Relaxed crystal structures

KSiAsTe (P21/c), relaxed in r2SCAN:
{"group": "P2_1/c", "cell": {"a": 10.909, "b": 7.017, "c": 6.875, "beta": 87.91}, "sites": [["K", "4e", 0.3642, -0.0204, 0.23], ["Si", "4e", 0.0973, 0.1008, 0.8395], ["As", "4e", 0.0792, 0.0957, 0.1867], ["Te", "4e", 0.3093, 1.0122, 0.7286]]}

LiAlSi2As4 (P-42c), relaxed in r2SCAN:
{"group": "P-42c", "cell": {"a": 5.63, "c": 10.906}, "sites": [["Li", "2b", 0.5, 0, 0.25], ["Al", "2e", 0, 0, 0], ["Si", "2d", 0, 0.5, 0.25], ["Si", "2f", 0.5, 0.5, 0], ["As", "8n", 0.249, 0.261, 0.1271]]}

NaSi2As3 (P42/nmc), relaxed in r2SCAN:
{"group": "P4_2/nmc", "origin": 1, "cell": {"a": 7.477, "c": 20.907}, "sites": [["Na", "4d", 0, 0.5, 0.1924], ["Na", "4c", 0, 0, 0.3081], ["Si", "8f", 0.2489, 0.2489, 0], ["Si", "4c", 0, 0, 0.1284], ["Si", "4d", 0, 0.5, 0.8716], ["As", "8g", 0, 0.2698, 0.0702], ["As", "8g", 0, 0.2306, 0.4301], ["As", "8g", 0, 0.2499, 0.8051]]}

LiAlSi2As4 (Pna21), relaxed in r2SCAN:
{"group": "Pna2_1", "cell": {"a": 13.546, "b": 7.932, "c": 6.48}, "sites": [["Li", "4a", 0.0792, 0.7582, 0], ["Si", "4a", 0.0904, 0.2636, 0.9982], ["Al", "4a", 0.1686, 1.0085, 0.5], ["Si", "4a", 0.1663, 0.5132, 0.5], ["As", "4a", 0.076, 0.7537, 0.3831], ["As", "4a", 0.0916, 0.2682, 0.3644], ["As", "4a", 0.1684, 0.0158, 0.8824], ["As", "4a", 0.1634, 0.5074, 0.8669]]}

LiMgAlSi3As6 (P21), relaxed in r2SCAN:
{"group": "P2_1", "cell": {"a": 5.737, "b": 10.828, "c": 17.189, "beta": 89.97}, "sites": [["Mg", "2a", 0.2518, 0.5, 0.0836], ["Mg", "2a", 0.7525, 0.749, 0.0852], ["Si", "2a", 0.2442, -0.0044, 0.0881], ["Si", "2a", 0.7467, 0.2475, 0.0885], ["Li", "2a", 0.7496, -0.0051, 0.2508], ["Al", "2a", 0.2516, 0.243, 0.2547], ["Si", "2a", 0.746, 0.4964, 0.2559], ["Si", "2a", 0.2481, 0.7469, 0.2572], ["Li", "2a", 0.2503, 0.4938, 0.4171], ["Al", "2a", 0.7487, 0.7469, 0.4197], ["Si", "2a", 0.2514, -0.0049, 0.418], ["Si", "2a", 0.7516, 0.243, 0.4187], ["As", "2a", -0.0031, 0.1227, 0.0147], ["As", "2a", 0.4613, 0.8743, -0.0009], ["As", "2a", 0.4973, 0.1202, 0.1637], ["As", "2a", 0.0303, 0.8737, 0.174], ["As", "2a", 0.4971, 0.6214, 0.1821], ["As", "2a", 0.9801, 0.3711, 0.1732], ["As", "2a", -0.0027, 0.1158, 0.3406], ["As", "2a", 0.488, 0.8735, 0.3364], ["As", "2a", -0.0032, 0.6189, 0.3331], ["As", "2a", 0.5184, 0.3694, 0.3371], ["As", "2a", 0.5017, 0.1168, 0.4955], ["As", "2a", 0.0177, 0.873, 0.5012]]}

LiMgAlSi3As6 (P21), relaxed in HSEsol:
{"group": "P2_1", "cell": {"a": 5.702, "b": 10.717, "c": 17.108, "beta": 89.97}, "sites": [["Mg", "2a", 0.2516, 0.5, 0.0835], ["Mg", "2a", 0.7531, 0.7482, 0.0853], ["Si", "2a", 0.2447, -0.0055, 0.0885], ["Si", "2a", 0.7468, 0.2471, 0.089], ["Li", "2a", 0.7494, -0.0056, 0.2509], ["Al", "2a", 0.2519, 0.2419, 0.2549], ["Si", "2a", 0.7466, 0.4957, 0.2564], ["Si", "2a", 0.2481, 0.7462, 0.2578], ["Li", "2a", 0.2509, 0.4928, 0.4172], ["Al", "2a", 0.7488, 0.7466, 0.4199], ["Si", "2a", 0.2513, -0.0054, 0.4182], ["Si", "2a", 0.7517, 0.2422, 0.4188], ["As", "2a", -0.0026, 0.1221, 0.0154], ["As", "2a", 0.4604, 0.8735, -0.0009], ["As", "2a", 0.4981, 0.119, 0.1639], ["As", "2a", 0.0301, 0.8733, 0.1748], ["As", "2a", 0.4973, 0.6208, 0.1827], ["As", "2a", 0.98, 0.3707, 0.1736], ["As", "2a", -0.0036, 0.1146, 0.3408], ["As", "2a", 0.4883, 0.8735, 0.3364], ["As", "2a", -0.0024, 0.6179, 0.3337], ["As", "2a", 0.5183, 0.3688, 0.3374], ["As", "2a", 0.5023, 0.1158, 0.4956], ["As", "2a", 0.0178, 0.8729, 0.5015]]}

LiBeAlSi3As6 (P21), relaxed in r2SCAN:
{"group": "P2_1", "cell": {"a": 5.526, "b": 10.796, "c": 16.654, "beta": 90.02}, "sites": [["Be", "2a", 0.2523, 0.5, 0.0806], ["Be", "2a", 0.7548, 0.7477, 0.081], ["Si", "2a", 0.247, -0.004, 0.0773], ["Si", "2a", 0.7429, 0.248, 0.0771], ["Li", "2a", 0.7548, -0.0057, 0.2448], ["Al", "2a", 0.2539, 0.2481, 0.247], ["Si", "2a", 0.7469, 0.5002, 0.2401], ["Si", "2a", 0.245, 0.7476, 0.2411], ["Li", "2a", 0.2479, 0.4995, 0.4132], ["Al", "2a", 0.7476, 0.7448, 0.4142], ["Si", "2a", 0.25, -0.0038, 0.4133], ["Si", "2a", 0.7521, 0.2495, 0.4154], ["As", "2a", -0.0024, 0.1224, 0.9935], ["As", "2a", 0.5194, 0.8749, -0.0002], ["As", "2a", 0.5007, 0.119, 0.1587], ["As", "2a", 0.002, 0.8694, 0.1574], ["As", "2a", 0.4972, 0.6233, 0.1569], ["As", "2a", 1.0011, 0.3782, 0.1571], ["As", "2a", -0.0055, 0.121, 0.3346], ["As", "2a", 0.4862, 0.872, 0.3276], ["As", "2a", -0.0013, 0.62, 0.3216], ["As", "2a", 0.5198, 0.3781, 0.3293], ["As", "2a", 0.5044, 0.1189, 0.4938], ["As", "2a", 0.009, 0.8756, 0.4996]]}
